Relaxed structures: In0.3125Ga0.6875Sb/In0.8125Al0.1875Sb on InAs0.375Sb0.625(001)

Each layer is strained to the substrate's lattice, and an alloy is one quasirandom cell.

Bulk In0.8125Al0.1875Sb, strained in its (001) plane (In0.8125Al0.1875Sb), relaxed in r2SCAN+rVV10:
{"group": "C2", "cell": {"a": 12.724, "b": 12.724, "c": 13.102, "beta": 90.0}, "sites": [["Al", "2a", 0, 0.7463, 0], ["Al", "4c", 0.0002, 0.5019, 0.7519], ["In", "2a", 0, 0.2539, 0], ["In", "2b", 0, 0.2539, 0.5], ["In", "2b", 0, 0.7462, 0.5], ["In", "4c", 0.0005, 0.998, 0.2481], ["In", "4c", 0.2463, 0.5001, 0.5003], ["In", "4c", 0.2465, 0.4998, 0.9997], ["In", "4c", 0.2482, 0.7496, 0.7519], ["In", "4c", 0.2483, 0.7504, 0.2483], ["Sb", "4c", 0.1154, 0.6249, 0.8751], ["Sb", "4c", 0.1201, 0.6202, 0.3689], ["Sb", "4c", 0.1202, 0.3799, 0.131], ["Sb", "4c", 0.1206, 0.3806, 0.6327], ["Sb", "4c", 0.1208, 0.8694, 0.1172], ["Sb", "4c", 0.1253, 0.1255, 0.8768], ["Sb", "4c", 0.1255, 0.8745, 0.6233], ["Sb", "4c", 0.126, 0.125, 0.375]]}

A superlattice of the two layers (5 Al, 15 Ga, 28 In and 48 Sb atoms), relaxed in r2SCAN:
96
Lattice="8.9972 0 0 0 8.9972 0 0 0 38.0297" pbc="T T T"
In 0.015 8.954 0.74
In 0.011 4.536 0.779
Ga 4.489 4.539 0.797
In 4.487 8.963 0.777
Sb 6.663 4.587 2.327
Sb 2.333 4.518 2.395
Sb 6.759 8.902 2.392
Sb 2.243 8.984 2.462
Ga 2.268 2.266 3.901
In 6.741 2.263 3.907
Ga 2.265 6.735 3.918
Ga 6.735 6.728 3.89
Sb 4.518 6.749 5.384
Sb 8.98 6.732 5.363
Sb 4.413 2.247 5.477
Sb 0.093 2.259 5.457
Ga 0 4.526 6.88
Ga 4.499 4.527 6.883
Ga 0 8.965 6.885
Ga 4.498 8.967 6.888
Sb 2.248 4.592 8.315
Sb 2.261 8.897 8.337
Sb 6.732 0.002 8.385
Sb 6.748 4.496 8.362
In 2.263 2.259 9.881
Ga 6.727 2.265 9.869
Ga 2.266 6.73 9.858
Ga 6.731 6.733 9.857
Sb 0.013 6.753 11.284
Sb 8.897 2.239 11.397
Sb 4.484 6.665 11.357
Sb 4.59 2.34 11.466
In 0.006 4.534 12.988
Ga 4.499 4.538 12.979
In 0.007 8.956 13.022
In 4.496 8.966 12.986
Sb 6.657 4.61 14.526
Sb 2.343 4.495 14.579
Sb 6.73 8.885 14.647
Sb 2.274 0.01 14.698
Ga 2.293 2.285 16.138
In 6.719 2.284 16.108
Ga 2.286 6.718 16.103
Ga 6.712 6.71 16.137
Sb 0.006 6.726 17.528
Sb 0.083 2.263 17.631
Sb 4.492 6.664 17.638
Sb 4.429 2.337 17.738
Al 4.497 4.533 19.26
In 8.994 4.531 19.265
In 4.5 8.966 19.262
In 8.994 8.959 19.251
Sb 2.336 4.524 20.81
Sb 6.659 4.588 20.851
Sb 2.254 8.981 20.91
Sb 6.739 8.908 20.95
In 2.285 2.286 22.493
In 6.716 2.28 22.48
In 2.279 6.718 22.537
Al 6.715 6.716 22.491
Sb 8.9 6.734 24.037
Sb -0.001 2.259 24.102
Sb 4.594 6.662 24.138
Sb 4.504 2.337 24.204
Al 4.517 4.515 25.741
In 8.983 4.515 25.745
In 4.514 8.982 25.739
In 8.98 8.978 25.739
Sb 2.338 4.511 27.297
Sb 6.661 4.499 27.322
Sb 6.738 0.002 27.422
Sb 2.257 8.99 27.396
In 2.283 2.284 29.031
In 6.716 2.283 29.035
In 2.282 6.718 29.03
In 6.715 6.716 29.033
Sb 8.996 6.741 30.649
Sb 8.987 2.256 30.665
Sb 4.5 6.663 30.746
Sb 4.512 2.337 30.761
Al 4.519 4.51 32.317
In 8.974 4.508 32.324
In 4.518 8.99 32.32
In 8.97 8.988 32.333
Sb 2.338 4.49 33.84
Sb 6.656 4.58 33.936
Sb 2.26 0.014 33.956
Sb 6.726 8.914 34.049
In 2.282 6.71 35.538
In 2.291 2.294 35.579
In 6.709 2.286 35.581
Al 6.706 6.708 35.57
Sb 8.926 6.723 37.061
Sb 0.004 2.266 37.185
Sb 4.557 6.651 37.191
Sb 4.497 2.35 37.312
